Relaxed crystal structures

Ba2Mg3F10 (C2/m), relaxed in r2SCAN:
{"group": "C2/m", "cell": {"a": 18.486, "b": 5.932, "c": 7.784, "beta": 112}, "sites": [["Ba", "4i", 0.1142, 0, 0.7202], ["Ba", "4i", 0.2172, 0, 0.3152], ["Mg", "4g", 0, 0.2465, 0], ["Mg", "4i", 0.3227, 0, 0.984], ["Mg", "4i", 0.4261, 0, 0.5454], ["F", "4e", 0.25, 0.25, 0], ["F", "4h", 0, 0.2806, 0.5], ["F", "4i", 0.0168, 0, 0.1801], ["F", "4i", 0.2634, 0, 0.7195], ["F", "4i", 0.3664, 0, 0.2567], ["F", "4i", 0.4781, 0, 0.8178], ["F", "8j", 0.1107, 0.2473, 0.0262], ["F", "8j", 0.148, 0.262, 0.4736]]}

TlMgF3 (P63/mmc), relaxed in r2SCAN:
{"group": "P6_3/mmc", "cell": {"a": 5.853, "c": 14.217}, "sites": [["Tl", "2b", 0, 0, 0.25], ["Tl", "4f", "1/3", "2/3", 0.101], ["Mg", "2a", 0, 0, 0], ["Mg", "4f", "1/3", "2/3", 0.8487], ["F", "6h", 0.5211, 0.0422, 0.25], ["F", "12k", 0.8345, 0.669, 0.0799]]}

PbMgF6 (R-3), relaxed in r2SCAN:
{"group": "R-3", "cell": {"a": 5.181, "c": 14.168}, "sites": [["Pb", "3a", 0, 0, 0], ["Mg", "3b", 0, 0, 0.5], ["F", "18f", 0.0376, 0.3426, 0.0851]]}

AgMgF3 (Pm-3m), relaxed in r2SCAN:
{"group": "Pm-3m", "cell": {"a": 3.911}, "sites": [["Ag", "1b", 0.5, 0.5, 0.5], ["Mg", "1a", 0, 0, 0], ["F", "3d", 0.5, 0, 0]]}

KMgF3 (Pm-3m), relaxed in r2SCAN:
{"group": "Pm-3m", "cell": {"a": 3.981}, "sites": [["K", "1b", 0.5, 0.5, 0.5], ["Mg", "1a", 0, 0, 0], ["F", "3d", 0.5, 0, 0]]}

Cs2MgCdF6 (Fm-3m), relaxed in r2SCAN:
{"group": "Fm-3m", "cell": {"a": 8.634}, "sites": [["Cs", "8c", 0.25, 0.25, 0.25], ["Mg", "4a", 0, 0, 0], ["Cd", "4b", 0.5, 0.5, 0.5], ["F", "24e", 0.2365, 0, 0]]}

TlMgF3 (R-3m), relaxed in r2SCAN:
{"group": "R-3m", "cell": {"a": 5.88, "c": 28.874}, "sites": [["Tl", "6c", 0, 0, 0.1285], ["Tl", "6c", 0, 0, 0.2828], ["Mg", "3a", 0, 0, 0], ["Mg", "3b", 0, 0, 0.5], ["Mg", "6c", 0, 0, 0.4056], ["F", "18h", 0.4794, 0.5206, 0.1217], ["F", "18h", 0.5025, 0.4975, 0.2938]]}

TlMgF3 (Fd-3m), relaxed in r2SCAN:
{"group": "Fd-3m", "origin": 2, "cell": {"a": 10.63}, "sites": [["Tl", "16d", 0.5, 0.5, 0.5], ["Mg", "16c", 0, 0, 0], ["F", "48f", 0.3151, 0.125, 0.125]]}
